Relaxed structures: In0.625Al0.0625Ga0.3125As/In0.5625Al0.4375As on InP(001)

Each layer is strained to the substrate's lattice, and an alloy is one quasirandom cell.

A superlattice of the two layers (Al13As48Ga7In28), relaxed in r2SCAN:
96
Lattice="8.3226 0 0 0 8.3226 0 0 0 35.6109" pbc="T T T"
Ga 8.308 4.168 0.642
Al 4.175 4.167 0.657
Ga 4.175 8.316 0.676
In 8.309 8.312 0.662
As 2.081 4.143 1.984
As 6.24 4.165 2.018
As 2.187 0.02 2.106
As 6.135 0.003 2.14
In 2.119 6.202 3.602
In 6.205 6.204 3.645
In 2.118 2.125 3.67
In 6.204 2.126 3.675
As 0.012 6.243 5.127
As 0.001 2.077 5.209
As 4.15 6.139 5.247
As 4.16 2.196 5.329
In 0.003 4.2 6.738
Ga 4.159 4.211 6.75
In 0.004 8.281 6.745
In 4.159 8.291 6.749
As 2.184 4.257 8.214
As 6.139 4.258 8.21
As 2.08 8.223 8.329
As 6.244 8.222 8.325
In 2.119 2.113 9.728
In 6.204 2.113 9.728
Ga 2.117 6.204 9.727
Ga 6.206 6.204 9.726
As 0.001 6.135 11.063
As 0.002 2.185 11.233
As 4.161 6.228 11.172
As 4.16 2.075 11.344
Ga 0.003 4.202 12.601
Al 4.159 4.186 12.614
In 0.005 8.279 12.612
Ga 4.16 8.277 12.614
As 2.084 4.189 13.967
As 6.24 4.181 13.952
As 2.192 8.299 14.072
As 6.133 8.309 14.058
In 2.124 2.116 15.585
In 6.201 2.117 15.581
In 2.127 6.21 15.632
In 6.201 6.211 15.593
As -0.001 2.062 17.107
As 8.307 6.258 17.111
As 4.164 2.187 17.244
As 4.185 6.135 17.249
Al 4.18 4.167 18.7
In 8.301 4.164 18.653
In 4.181 8.318 18.713
In 8.3 8.316 18.709
As 2.166 4.249 20.104
As 6.155 4.154 20.184
As 6.242 0.01 20.344
As 2.077 8.238 20.264
Al 6.23 2.133 21.628
Al 2.091 6.189 21.606
Al 6.23 6.193 21.603
In 2.091 2.136 21.66
As 4.164 6.136 22.972
As 8.318 6.126 22.954
As 4.281 2.18 23.107
As 8.203 2.187 23.088
Al 4.194 4.199 24.496
Al 8.288 4.197 24.493
In 4.198 8.28 24.495
In 8.279 8.28 24.497
As 2.081 4.169 25.795
As 6.24 4.281 25.913
As 2.086 0.006 26.005
As 6.228 8.22 26.124
In 6.225 2.146 27.482
In 2.102 2.151 27.483
In 2.1 6.186 27.482
Al 6.227 6.189 27.48
As 8.213 6.211 28.901
As 0.001 2.1 29.026
As 4.276 6.124 28.978
As 4.164 2.193 29.102
Al 4.196 4.2 30.511
In 4.201 8.282 30.499
In 8.279 8.276 30.508
In 8.28 4.2 30.56
As 2.197 4.291 31.935
As 2.081 8.201 32.028
As 6.113 4.171 32.066
As 6.238 8.319 32.158
In 2.119 2.111 33.404
Al 6.202 2.11 33.452
Al 2.119 6.215 33.454
Al 6.205 6.218 33.469
As 8.235 2.181 34.821
As 0.003 6.139 34.767
As 4.249 2.077 34.94
As 4.16 6.244 34.887
